Relaxed structures from a DFT study of Al on Ga's site at the extrinsic stacking fault on (111) in GaAs (F-43m)

They can include metastable forms, forms that only their symmetry keeps from distorting, and reference structures, such as a clean host or a free molecule. Many lattices were held, and may come from another functional. Learned potentials proposed many of the starting structures, and made any amorphous part.

A periodic cell with the fault and no guest (7 As and 7 Ga atoms), relaxed in r2SCAN:
14
Lattice="4.0106 0 0 2.0053 3.4733 0 0 0 22.9622" pbc="T T T"
As 0 0 2.436
Ga 4.011 2.316 3.254
As 4.011 2.316 5.71
Ga 2.005 1.158 6.535
As 2.005 1.158 9.004
Ga 4.011 2.316 9.825
As 4.011 2.316 12.278
Ga 0 0 13.102
As 0 0 15.572
Ga 4.011 2.316 16.392
As 4.011 2.316 18.848
Ga 2.005 1.158 19.666
As 2.005 1.158 22.123
Ga 0 0 22.942

A periodic cell with the fault and a point defect at one site (1 Al, 84 As and 83 Ga atoms), relaxed in r2SCAN:
168
Lattice="12.0318 -6.9465 0 0 13.8931 0 0 0 22.9622" pbc="T T T"
As 6.016 -3.474 2.436
As 10.026 -3.473 2.435
As 0 0 2.435
As 4.011 -0.001 2.436
As 8.021 0 2.436
As 2.006 3.473 2.435
As 6.016 3.472 2.435
As 10.026 3.473 2.436
As 0 6.947 2.435
As 4.011 6.946 2.436
As 8.021 6.946 2.435
As 2.005 10.42 2.435
Ga 8.022 -4.631 3.254
Ga 2.005 -1.158 3.254
Ga 6.016 -1.158 3.254
Ga 10.027 -1.158 3.254
Ga 0 2.316 3.254
Ga 4.011 2.315 3.254
Ga 8.021 2.315 3.254
Ga 2.005 5.789 3.254
Ga 6.016 5.788 3.253
Ga 10.027 5.789 3.254
Ga 0 9.262 3.254
Ga 4.01 9.262 3.254
As 8.021 -4.632 5.71
As 2.005 -1.158 5.709
As 6.016 -1.159 5.71
As 10.026 -1.158 5.709
As -0.001 2.315 5.709
As 4.01 2.315 5.709
As 8.021 2.315 5.71
As 2.004 5.789 5.709
As 6.016 5.788 5.709
As 10.026 5.788 5.71
As 0 9.262 5.709
As 4.011 9.262 5.71
Ga 10.026 -5.789 6.534
Ga 4.01 -2.316 6.536
Ga 8.022 -2.316 6.534
Ga 2.004 1.157 6.534
Ga 6.017 1.156 6.535
Ga 10.027 1.158 6.534
Ga 0 4.631 6.534
Ga 4.01 4.633 6.533
Ga 8.021 4.631 6.535
Ga 2.006 8.105 6.534
Ga 6.016 8.104 6.534
Ga 0 11.578 6.534
As 4.01 -2.316 9.005
As 8.022 -2.318 9.004
As 2.006 1.158 9.004
As 6.015 1.157 9.005
As 10.028 1.157 9.004
As 0.001 4.63 9.004
As 4.01 4.63 9.003
As 8.021 4.631 9.004
As 2.005 8.105 9.004
As 6.016 8.104 9.004
As 10.025 8.104 9.004
As -0.001 11.576 9.004
Ga 12.03 -4.633 9.823
Ga 6.018 -1.16 9.824
Ga 10.027 -1.159 9.824
Al 4.011 2.315 9.819
Ga 8.023 2.313 9.824
Ga 2.006 5.79 9.823
Ga 6.015 5.79 9.824
Ga 10.026 5.788 9.824
Ga -0.001 9.262 9.825
Ga 4.01 9.261 9.825
Ga 8.02 9.261 9.825
Ga 2.003 12.734 9.824
As 2.007 -1.158 12.278
As 6.017 -1.158 12.278
As 10.028 -1.159 12.277
As 0.001 2.315 12.277
As 4.012 2.314 12.271
As 8.021 2.314 12.278
As 2.006 5.788 12.277
As 6.016 5.787 12.277
As 10.027 5.788 12.278
As 0.001 9.262 12.278
As 4.011 9.261 12.278
As 8.022 9.26 12.278
Ga 6.017 -3.474 13.101
Ga 10.027 -3.475 13.101
Ga 0 -0.001 13.101
Ga 4.011 0.001 13.103
Ga 8.023 -0.002 13.102
Ga 2.008 3.471 13.102
Ga 6.016 3.471 13.103
Ga 10.027 3.472 13.101
Ga 0.001 6.946 13.101
Ga 4.011 6.945 13.102
Ga 8.021 6.945 13.102
Ga 2.006 10.42 13.102
As 6.018 -3.474 15.571
As 10.028 -3.474 15.571
As 0.002 -0.001 15.571
As 4.012 -0.002 15.573
As 8.023 -0.001 15.572
As 2.006 3.472 15.571
As 6.018 3.472 15.572
As 10.028 3.472 15.571
As 0.001 6.946 15.571
As 4.012 6.946 15.572
As 8.023 6.945 15.571
As 2.007 10.419 15.571
Ga 8.023 -4.632 16.392
Ga 2.007 -1.158 16.392
Ga 6.018 -1.159 16.393
Ga 10.029 -1.159 16.392
Ga 0.002 2.314 16.392
Ga 4.013 2.315 16.391
Ga 8.023 2.315 16.393
Ga 2.007 5.788 16.392
Ga 6.018 5.788 16.393
Ga 10.029 5.788 16.392
Ga 0.002 9.261 16.392
Ga 4.013 9.262 16.392
As 8.022 -4.632 18.847
As 2.006 -1.159 18.848
As 6.017 -1.159 18.848
As 10.027 -1.159 18.848
As 0.001 2.314 18.847
As 4.012 2.315 18.847
As 8.022 2.314 18.848
As 2.006 5.788 18.847
As 6.017 5.788 18.848
As 10.028 5.788 18.847
As 0.001 9.261 18.847
As 4.012 9.261 18.847
Ga 10.028 -5.79 19.665
Ga 4.012 -2.316 19.666
Ga 8.023 -2.316 19.666
Ga 2.007 1.157 19.665
Ga 6.017 1.157 19.666
Ga 10.028 1.157 19.666
Ga 0.001 4.63 19.665
Ga 4.012 4.63 19.665
Ga 8.023 4.63 19.666
Ga 2.007 8.103 19.665
Ga 6.017 8.103 19.666
Ga 0.001 11.576 19.666
As 10.027 -5.789 22.122
As 4.011 -2.316 22.122
As 8.022 -2.316 22.123
As 2.006 1.157 22.122
As 6.016 1.157 22.122
As 10.027 1.157 22.123
As 0.001 4.63 22.122
As 4.011 4.63 22.122
As 8.022 4.631 22.122
As 2.006 8.104 22.122
As 6.016 8.104 22.123
As 0 11.577 22.122
Ga 6.017 -3.474 22.941
Ga 10.028 -3.474 22.941
Ga 0.001 0 22.94
Ga 4.011 -0.001 22.941
Ga 8.022 0 22.942
Ga 2.006 3.473 22.941
Ga 6.017 3.473 22.94
Ga 10.027 3.473 22.942
Ga 0.001 6.946 22.94
Ga 4.011 6.946 22.941
Ga 8.022 6.946 22.941
Ga 2.006 10.419 22.941

A periodic cell with the fault and a point defect at one site (1 Al, 84 As and 83 Ga atoms), relaxed in r2SCAN:
168
Lattice="12.0318 -6.9465 0 0 13.8931 0 0 0 22.9622" pbc="T T T"
As 6.016 -3.474 2.435
As 10.027 -3.474 2.436
As 0 -0.001 2.435
As 4.01 -0.001 2.436
As 8.021 -0.001 2.435
As 2.005 3.473 2.436
As 6.015 3.472 2.435
As 10.026 3.472 2.435
As 0 6.946 2.435
As 4.011 6.946 2.436
As 8.021 6.946 2.435
As 2.005 10.419 2.436
Ga 8.022 -4.632 3.254
Ga 2.005 -1.158 3.255
Ga 6.016 -1.158 3.254
Ga 10.027 -1.159 3.254
Ga 0.001 2.315 3.254
Ga 4.011 2.315 3.254
Ga 8.021 2.315 3.253
Ga 2.006 5.788 3.254
Ga 6.016 5.788 3.254
Ga 10.027 5.788 3.253
Ga 0 9.261 3.254
Ga 4.011 9.261 3.254
As 8.022 -4.632 5.709
As 2.005 -1.158 5.711
As 6.017 -1.159 5.71
As 10.027 -1.159 5.709
As 0.001 2.314 5.71
As 4.011 2.315 5.71
As 8.022 2.314 5.709
As 2.006 5.789 5.709
As 6.017 5.788 5.709
As 10.027 5.788 5.709
As 0 9.261 5.71
As 4.011 9.262 5.71
Ga 10.028 -5.79 6.534
Ga 4.012 -2.316 6.534
Ga 8.022 -2.316 6.534
Ga 2.007 1.158 6.535
Ga 6.017 1.157 6.534
Ga 10.027 1.157 6.534
Ga 0.002 4.63 6.533
Ga 4.012 4.631 6.534
Ga 8.023 4.63 6.533
Ga 2.006 8.104 6.534
Ga 6.017 8.103 6.534
Ga 0.001 11.576 6.535
As 10.028 -5.79 9.004
As 4.011 -2.316 9.003
As 8.021 -2.317 9.004
As 2.007 1.157 9.004
As 6.016 1.156 9.004
As 10.027 1.156 9.003
As 0.001 4.631 9.003
As 4.012 4.631 9.003
As 8.021 4.629 9.002
As 2.005 8.105 9.004
As 6.016 8.104 9.004
As 0.001 11.577 9.005
Ga 2.007 -1.159 9.825
Ga 6.016 -1.159 9.825
Ga 10.026 -1.16 9.824
Ga 0.001 2.317 9.824
Ga 4.012 2.315 9.824
Ga 8.022 2.314 9.824
Ga 2.006 5.788 9.824
Ga 6.017 5.788 9.824
Ga 10.024 5.787 9.824
Ga -0.001 9.261 9.824
Ga 4.01 9.261 9.825
Ga 8.022 9.26 9.824
As 8.022 -4.633 12.277
As 6.016 -1.16 12.278
As 10.025 -1.158 12.277
As 0 2.313 12.278
As 4.011 2.315 12.278
As 8.02 2.313 12.277
As 2.005 5.79 12.277
As 6.015 5.789 12.277
As 10.03 5.79 12.279
As -0.001 9.262 12.278
As 4.01 9.261 12.278
As 2.002 12.735 12.279
Ga 10.027 -3.472 13.101
Al 0 0.001 13.103
Ga 4.01 -0.002 13.1
Ga 8.02 -0.002 13.101
Ga 12.03 -0.001 13.102
Ga 2.005 3.475 13.101
Ga 6.016 3.473 13.101
Ga 10.023 3.472 13.101
Ga 4.011 6.945 13.102
Ga 8.02 6.944 13.1
Ga 2.006 10.419 13.101
Ga 6.016 10.417 13.102
As 10.027 -3.475 15.571
As 4.011 -0.001 15.571
As 8.02 -0.001 15.571
As 12.03 -0.001 15.571
As 2.005 3.474 15.571
As 6.015 3.473 15.57
As 10.026 3.473 15.571
As 4.01 6.946 15.572
As 8.021 6.945 15.571
As 12.03 6.945 15.57
As 2.004 10.42 15.571
As 6.015 10.418 15.572
Ga 2.005 -1.158 16.394
Ga 6.015 -1.16 16.392
Ga 10.026 -1.159 16.392
Ga 0.001 2.315 16.394
Ga 4.011 2.315 16.391
Ga 8.02 2.315 16.392
Ga 2.004 5.789 16.393
Ga 6.016 5.788 16.392
Ga 10.026 5.787 16.396
Ga -0.001 9.261 16.392
Ga 4.01 9.262 16.393
Ga 8.021 9.261 16.392
As 8.021 -4.632 18.847
As 2.005 -1.158 18.849
As 6.015 -1.159 18.848
As 10.025 -1.158 18.848
As 0 2.315 18.848
As 4.01 2.315 18.847
As 8.02 2.315 18.847
As 2.005 5.788 18.848
As 6.015 5.787 18.847
As 10.026 5.788 18.85
As 0 9.261 18.847
As 4.011 9.26 18.848
Ga 10.027 -5.789 19.666
Ga 8.021 -2.317 19.666
Ga 2.006 1.158 19.666
Ga 6.015 1.156 19.665
Ga 10.026 1.158 19.665
Ga -0.001 4.631 19.666
Ga 4.01 4.63 19.666
Ga 8.021 4.63 19.666
Ga 2.005 8.104 19.666
Ga 6.016 8.103 19.666
Ga 0 11.576 19.666
Ga 4.011 11.576 19.666
As 10.027 -5.789 22.123
As 4.01 -2.317 22.122
As 8.021 -2.317 22.122
As 2.006 1.157 22.123
As 6.015 1.157 22.122
As 10.026 1.157 22.122
As 0 4.63 22.122
As 4.01 4.63 22.122
As 8.021 4.63 22.122
As 2.005 8.103 22.123
As 6.016 8.103 22.122
As 0 11.576 22.123
Ga 6.016 -3.475 22.941
Ga 10.027 -3.474 22.942
Ga 0.001 -0.001 22.941
Ga 4.011 -0.001 22.942
Ga 8.021 -0.001 22.941
Ga 2.006 3.473 22.942
Ga 6.016 3.472 22.941
Ga 10.027 3.473 22.941
Ga 0 6.946 22.94
Ga 4.011 6.946 22.941
Ga 8.022 6.946 22.941
Ga 2.006 10.419 22.942

A periodic cell with the fault and a point defect at one site (1 Al, 84 As and 83 Ga atoms), relaxed in r2SCAN:
168
Lattice="12.0318 -6.9465 0 0 13.8931 0 0 0 22.9622" pbc="T T T"
As 6.017 -3.473 2.435
As 10.026 -3.473 2.435
As 0 0 2.435
As 4.011 0 2.436
As 8.022 -0.001 2.435
As 2.005 3.473 2.436
As 6.017 3.474 2.434
As 10.027 3.473 2.435
As 0 6.946 2.435
As 4.011 6.947 2.435
As 8.022 6.946 2.436
As 2.005 10.418 2.434
Ga 8.022 -4.631 3.254
Ga 6.016 -1.158 3.254
Ga 10.027 -1.158 3.254
Ga -0.001 2.316 3.253
Ga 4.013 2.316 3.253
Ga 8.022 2.315 3.254
Ga 2.006 5.789 3.254
Ga 6.017 5.789 3.254
Ga 10.027 5.788 3.254
Ga 0 9.262 3.254
Ga 4.012 9.262 3.254
Ga 2.006 12.733 3.254
As 8.021 -4.631 5.71
As 2.006 -1.155 5.71
As 6.016 -1.158 5.709
As 10.027 -1.157 5.71
As 0.003 2.314 5.709
As 4.008 2.313 5.71
As 8.023 2.315 5.709
As 2.006 5.788 5.71
As 6.017 5.789 5.709
As 10.027 5.789 5.71
As 0 9.261 5.71
As 4.012 9.261 5.709
Ga 10.026 -5.787 6.533
Ga 8.022 -2.315 6.534
Al 2.006 1.158 6.535
Ga 6.018 1.159 6.533
Ga 10.027 1.158 6.535
Ga -0.001 4.631 6.533
Ga 4.013 4.631 6.533
Ga 8.022 4.631 6.534
Ga 2.007 8.104 6.534
Ga 6.017 8.104 6.535
Ga 0.002 11.576 6.533
Ga 4.011 11.576 6.533
As 10.027 -5.789 9.004
As 4.01 -2.316 9.003
As 8.022 -2.316 9.004
As 2.006 1.157 9.001
As 6.016 1.158 9.003
As 10.027 1.157 9.004
As 0 4.63 9.004
As 4.012 4.63 9.004
As 8.022 4.631 9.004
As 2.006 8.104 9.004
As 6.016 8.104 9.004
As 0.001 11.576 9.004
Ga 8.021 -4.632 9.825
Ga 2.005 -1.158 9.827
Ga 6.016 -1.158 9.823
Ga 10.027 -1.159 9.825
Ga 0 2.315 9.826
Ga 4.011 2.315 9.827
Ga 8.021 2.315 9.824
Ga 2.006 5.788 9.824
Ga 6.016 5.788 9.825
Ga 10.027 5.788 9.823
Ga 0 9.261 9.824
Ga 4.01 9.262 9.824
As 8.022 -4.631 12.278
As 2.006 -1.159 12.279
As 6.016 -1.158 12.277
As 10.027 -1.158 12.278
As 0 2.315 12.278
As 4.012 2.315 12.279
As 8.022 2.315 12.277
As 2.006 5.788 12.277
As 6.017 5.788 12.278
As 10.027 5.788 12.277
As 0.001 9.262 12.278
As 4.011 9.262 12.277
Ga 6.016 -3.474 13.101
Ga 10.026 -3.474 13.102
Ga 0 -0.001 13.101
Ga 4.011 -0.001 13.101
Ga 8.021 -0.001 13.101
Ga 2.005 3.473 13.102
Ga 6.016 3.473 13.102
Ga 10.027 3.473 13.101
Ga 0 6.946 13.101
Ga 4.011 6.946 13.102
Ga 8.021 6.946 13.102
Ga 2.005 10.419 13.102
As 6.016 -3.474 15.571
As 10.027 -3.473 15.572
As 0 0 15.571
As 4.011 0 15.571
As 8.022 0 15.571
As 2.006 3.473 15.571
As 6.016 3.473 15.571
As 10.027 3.473 15.571
As 0.001 6.946 15.571
As 4.011 6.946 15.572
As 8.022 6.946 15.572
As 2.006 10.419 15.572
Ga 8.022 -4.631 16.392
Ga 2.006 -1.158 16.392
Ga 6.017 -1.158 16.392
Ga 10.028 -1.158 16.392
Ga 0.001 2.315 16.392
Ga 4.011 2.315 16.392
Ga 8.022 2.316 16.392
Ga 2.006 5.789 16.392
Ga 6.017 5.788 16.392
Ga 10.028 5.789 16.392
Ga 0.001 9.262 16.392
Ga 4.012 9.262 16.392
As 8.022 -4.631 18.848
As 2.006 -1.158 18.848
As 6.016 -1.158 18.847
As 10.028 -1.158 18.848
As 0 2.315 18.848
As 4.011 2.315 18.847
As 8.022 2.315 18.847
As 2.006 5.788 18.848
As 6.017 5.788 18.848
As 10.027 5.788 18.848
As 0.001 9.261 18.847
As 4.011 9.262 18.848
Ga 10.027 -5.789 19.666
Ga 4.011 -2.315 19.666
Ga 8.022 -2.315 19.665
Ga 2.006 1.158 19.666
Ga 6.017 1.157 19.665
Ga 10.027 1.158 19.666
Ga 0.001 4.63 19.666
Ga 4.011 4.631 19.665
Ga 8.022 4.631 19.666
Ga 2.006 8.104 19.665
Ga 6.017 8.104 19.666
Ga 0.001 11.577 19.665
As 10.027 -5.789 22.123
As 4.011 -2.316 22.122
As 8.022 -2.316 22.122
As 2.006 1.158 22.122
As 6.016 1.157 22.122
As 10.027 1.157 22.122
As 0.001 4.63 22.122
As 4.011 4.631 22.122
As 8.022 4.631 22.122
As 2.006 8.104 22.122
As 6.017 8.104 22.122
As 0 11.577 22.122
Ga 6.016 -3.473 22.94
Ga 10.027 -3.473 22.941
Ga 0.001 -0.001 22.941
Ga 4.011 0 22.942
Ga 8.022 0 22.941
Ga 2.007 3.473 22.942
Ga 6.017 3.473 22.94
Ga 10.027 3.473 22.941
Ga 0.001 6.946 22.94
Ga 4.012 6.946 22.941
Ga 8.022 6.946 22.942
Ga 2.006 10.419 22.941

A periodic cell with the fault and a point defect at one site (1 Al, 84 As and 83 Ga atoms), relaxed in r2SCAN:
168
Lattice="12.0318 -6.9465 0 0 13.8931 0 0 0 22.9622" pbc="T T T"
As 6.017 -3.473 2.435
As 10.027 -3.473 2.435
As 0 0 2.435
As 4.012 0 2.435
As 8.022 0 2.435
As 2.006 3.473 2.435
As 6.017 3.473 2.434
As 10.027 3.473 2.435
As 0.001 6.947 2.435
As 4.011 6.947 2.435
As 8.022 6.947 2.435
As 2.006 10.419 2.435
Ga 8.022 -4.631 3.254
Ga 2.006 -1.158 3.253
Ga 6.017 -1.158 3.253
Ga 10.028 -1.158 3.254
Ga 0.001 2.316 3.253
Ga 4.012 2.315 3.253
Ga 8.022 2.316 3.253
Ga 2.006 5.789 3.253
Ga 6.017 5.789 3.253
Ga 10.027 5.789 3.254
Ga 0.001 9.262 3.254
Ga 4.012 9.262 3.254
As 8.023 -4.631 5.709
As 2.006 -1.159 5.709
As 6.017 -1.158 5.709
As 10.028 -1.158 5.709
As 0.001 2.315 5.709
As 4.012 2.315 5.709
As 8.022 2.315 5.709
As 2.007 5.788 5.709
As 6.017 5.789 5.709
As 10.028 5.788 5.709
As 0.001 9.261 5.71
As 4.012 9.262 5.71
Ga 10.028 -5.789 6.534
Ga 4.012 -2.316 6.534
Ga 8.023 -2.315 6.534
Ga 2.007 1.157 6.533
Ga 6.017 1.157 6.533
Ga 10.028 1.158 6.534
Ga 0.002 4.63 6.534
Ga 4.012 4.631 6.533
Ga 8.023 4.631 6.533
Ga 2.007 8.104 6.534
Ga 6.018 8.104 6.534
Ga 0.002 11.577 6.534
As 10.028 -5.79 9.003
As 4.012 -2.317 9.004
As 8.023 -2.317 9.003
As 2.007 1.157 9.003
As 6.018 1.157 9.003
As 10.028 1.157 9.004
As 0.002 4.63 9.003
As 4.013 4.63 9.003
As 8.023 4.63 9.003
As 2.007 8.103 9.003
As 6.018 8.104 9.004
As 0.002 11.577 9.004
Ga 8.023 -4.632 9.824
Ga 2.007 -1.159 9.824
Ga 6.017 -1.159 9.824
Ga 10.028 -1.159 9.824
Ga 0.002 2.314 9.823
Ga 4.012 2.314 9.823
Ga 8.023 2.314 9.823
Ga 2.007 5.787 9.824
Ga 6.017 5.788 9.824
Ga 10.028 5.787 9.824
Ga 0.001 9.261 9.824
Ga 4.012 9.261 9.824
As 8.023 -4.632 12.277
As 2.007 -1.159 12.277
As 6.019 -1.159 12.277
As 10.028 -1.159 12.277
As 0.002 2.314 12.277
As 4.012 2.315 12.276
As 8.023 2.314 12.277
As 2.007 5.788 12.277
As 6.018 5.788 12.277
As 10.028 5.788 12.277
As 0.002 9.261 12.277
As 4.012 9.261 12.277
Ga 6.018 -3.475 13.101
Ga 10.028 -3.475 13.101
Ga 0.001 -0.001 13.101
Ga 4.013 -0.003 13.101
Ga 8.023 -0.002 13.102
Ga 2.006 3.473 13.102
Ga 6.019 3.473 13.101
Ga 10.028 3.472 13.101
Ga 0.002 6.945 13.101
Ga 4.012 6.945 13.102
Ga 8.023 6.945 13.101
Ga 2.007 10.419 13.101
As 6.018 -3.475 15.571
As 10.027 -3.475 15.571
As 0.002 -0.001 15.571
As 4.013 -0.001 15.571
As 8.023 -0.001 15.572
As 2.008 3.471 15.572
As 6.018 3.472 15.571
As 10.03 3.472 15.571
As 0.001 6.947 15.571
As 4.012 6.945 15.572
As 8.024 6.946 15.572
As 2.007 10.417 15.571
Ga 8.023 -4.632 16.393
Ga 6.018 -1.161 16.391
Ga 10.029 -1.159 16.392
Ga 0 2.316 16.391
Al 4.013 2.314 16.386
Ga 8.025 2.316 16.391
Ga 2.005 5.788 16.391
Ga 6.02 5.788 16.391
Ga 10.03 5.788 16.392
Ga 0.002 9.261 16.392
Ga 4.013 9.261 16.392
Ga 2.008 12.732 16.391
As 8.022 -4.632 18.848
As 2.007 -1.158 18.848
As 6.018 -1.158 18.847
As 10.028 -1.158 18.847
As 0.002 2.314 18.847
As 4.012 2.315 18.841
As 8.022 2.315 18.847
As 2.007 5.788 18.847
As 6.017 5.788 18.847
As 10.028 5.788 18.847
As 0.001 9.261 18.848
As 4.012 9.262 18.848
Ga 10.029 -5.789 19.665
Ga 4.012 -2.316 19.666
Ga 8.023 -2.316 19.665
Ga 2.009 1.158 19.667
Ga 6.016 1.158 19.667
Ga 10.028 1.157 19.665
Ga 0.002 4.63 19.665
Ga 4.012 4.629 19.666
Ga 8.023 4.631 19.665
Ga 2.007 8.104 19.665
Ga 6.017 8.103 19.665
Ga 0.002 11.577 19.665
As 10.027 -5.789 22.122
As 4.011 -2.316 22.122
As 8.022 -2.316 22.122
As 2.006 1.157 22.122
As 6.018 1.157 22.122
As 10.027 1.158 22.122
As 0.001 4.631 22.122
As 4.012 4.632 22.122
As 8.022 4.631 22.122
As 2.006 8.105 22.122
As 6.016 8.104 22.122
As 0 11.578 22.122
Ga 6.017 -3.473 22.94
Ga 10.028 -3.473 22.941
Ga 0.001 0 22.94
Ga 4.012 0 22.941
Ga 8.023 0 22.941
Ga 2.007 3.473 22.941
Ga 6.017 3.473 22.94
Ga 10.027 3.474 22.941
Ga 0.001 6.947 22.94
Ga 4.011 6.947 22.941
Ga 8.022 6.947 22.941
Ga 2.006 10.42 22.941

A periodic cell with the fault and a point defect at one site (1 Al, 84 As and 83 Ga atoms), relaxed in r2SCAN:
168
Lattice="12.0318 -6.9465 0 0 13.8931 0 0 0 22.9622" pbc="T T T"
As 6.017 -3.473 2.435
As 10.028 -3.474 2.436
As 0 -0.001 2.436
As 4.012 -0.001 2.437
As 8.022 0 2.435
As 2.006 3.473 2.437
As 6.017 3.473 2.435
As 10.027 3.473 2.436
As 0.001 6.946 2.435
As 4.012 6.947 2.436
As 8.022 6.947 2.436
As 2.006 10.419 2.436
Ga 8.022 -4.631 3.254
Ga 2.006 -1.158 3.254
Ga 6.017 -1.158 3.255
Ga 10.028 -1.158 3.254
Ga 0.001 2.315 3.254
Ga 4.012 2.315 3.254
Ga 8.022 2.315 3.254
Ga 2.007 5.789 3.254
Ga 6.017 5.789 3.254
Ga 10.027 5.788 3.254
Ga 0.001 9.261 3.254
Ga 4.012 9.262 3.254
As 8.023 -4.631 5.71
As 2.006 -1.159 5.71
As 6.017 -1.159 5.71
As 10.028 -1.158 5.71
As 0.001 2.315 5.71
As 4.012 2.315 5.71
As 8.022 2.315 5.71
As 2.006 5.788 5.71
As 6.017 5.788 5.71
As 10.028 5.788 5.71
As 0.001 9.261 5.71
As 4.012 9.262 5.71
Ga 10.028 -5.789 6.535
Ga 4.012 -2.316 6.534
Ga 8.023 -2.316 6.534
Ga 2.007 1.157 6.534
Ga 6.017 1.157 6.534
Ga 10.028 1.157 6.534
Ga 0.002 4.63 6.534
Ga 4.012 4.631 6.534
Ga 8.023 4.631 6.534
Ga 2.007 8.104 6.534
Ga 6.018 8.104 6.534
Ga 0.001 11.577 6.534
As 10.028 -5.79 9.004
As 4.012 -2.317 9.004
As 8.022 -2.317 9.004
As 2.006 1.157 9.004
As 6.017 1.157 9.004
As 10.028 1.157 9.004
As 0.001 4.63 9.004
As 4.012 4.63 9.004
As 8.022 4.63 9.004
As 2.006 8.103 9.004
As 6.017 8.103 9.004
As 0.001 11.576 9.004
Ga 8.022 -4.632 9.824
Ga 2.006 -1.159 9.824
Ga 6.017 -1.159 9.824
Ga 10.027 -1.159 9.824
Ga 0.001 2.314 9.825
Ga 4.011 2.314 9.824
Ga 8.022 2.314 9.824
Ga 2.006 5.788 9.824
Ga 6.017 5.788 9.824
Ga 10.027 5.787 9.824
Ga 0.001 9.261 9.824
Ga 4.011 9.261 9.824
As 8.022 -4.632 12.277
As 2.007 -1.159 12.278
As 6.017 -1.159 12.277
As 10.028 -1.159 12.277
As 0.002 2.314 12.278
As 4.012 2.315 12.277
As 8.022 2.314 12.277
As 2.007 5.788 12.278
As 6.017 5.788 12.277
As 10.028 5.788 12.278
As 0.001 9.261 12.277
As 4.012 9.261 12.277
Ga 6.017 -3.474 13.101
Ga 10.027 -3.474 13.101
Ga 0.001 -0.001 13.102
Ga 4.012 -0.001 13.102
Ga 8.022 -0.001 13.101
Ga 2.006 3.472 13.102
Ga 6.017 3.472 13.101
Ga 10.027 3.472 13.102
Ga 0.001 6.945 13.101
Ga 4.012 6.946 13.101
Ga 8.022 6.945 13.101
Ga 2.006 10.418 13.101
As 6.017 -3.474 15.571
As 10.027 -3.474 15.57
As 0.002 -0.001 15.572
As 4.012 -0.001 15.572
As 8.023 -0.001 15.571
As 2.007 3.472 15.572
As 6.018 3.473 15.57
As 10.028 3.472 15.572
As 0.001 6.945 15.571
As 4.012 6.946 15.571
As 8.023 6.946 15.571
As 2.007 10.418 15.57
Ga 8.023 -4.632 16.392
Ga 6.018 -1.159 16.392
Ga 10.029 -1.159 16.392
Ga 0 2.316 16.392
Ga 4.015 2.316 16.391
Ga 8.023 2.314 16.392
Ga 2.007 5.788 16.392
Ga 6.018 5.788 16.392
Ga 10.028 5.788 16.392
Ga 0.002 9.261 16.392
Ga 4.013 9.261 16.392
Ga 2.007 12.732 16.392
As 8.021 -4.632 18.848
As 2.007 -1.157 18.848
As 6.017 -1.158 18.847
As 10.028 -1.158 18.848
As 0.003 2.313 18.848
As 4.01 2.313 18.848
As 8.023 2.314 18.848
As 2.006 5.788 18.848
As 6.018 5.788 18.848
As 10.028 5.788 18.848
As 0.001 9.26 18.848
As 4.012 9.261 18.848
Ga 10.026 -5.788 19.665
Ga 8.023 -2.316 19.666
Al 2.007 1.157 19.665
Ga 6.018 1.158 19.665
Ga 10.028 1.157 19.666
Ga 0 4.63 19.665
Ga 4.014 4.63 19.665
Ga 8.023 4.63 19.666
Ga 2.007 8.103 19.666
Ga 6.017 8.103 19.666
Ga 0.002 11.575 19.665
Ga 4.011 11.575 19.665
As 10.028 -5.79 22.122
As 4.011 -2.315 22.122
As 8.022 -2.316 22.122
As 2.006 1.158 22.119
As 6.016 1.158 22.122
As 10.027 1.157 22.123
As 0.001 4.63 22.122
As 4.012 4.631 22.122
As 8.023 4.631 22.122
As 2.006 8.104 22.122
As 6.017 8.104 22.123
As 0 11.577 22.123
Ga 6.016 -3.473 22.941
Ga 10.028 -3.474 22.941
Ga 0.002 0 22.943
Ga 4.011 0 22.944
Ga 8.021 0 22.941
Ga 2.007 3.473 22.944
Ga 6.017 3.474 22.941
Ga 10.028 3.472 22.942
Ga 0.001 6.946 22.941
Ga 4.012 6.946 22.942
Ga 8.023 6.947 22.942
Ga 2.006 10.42 22.942
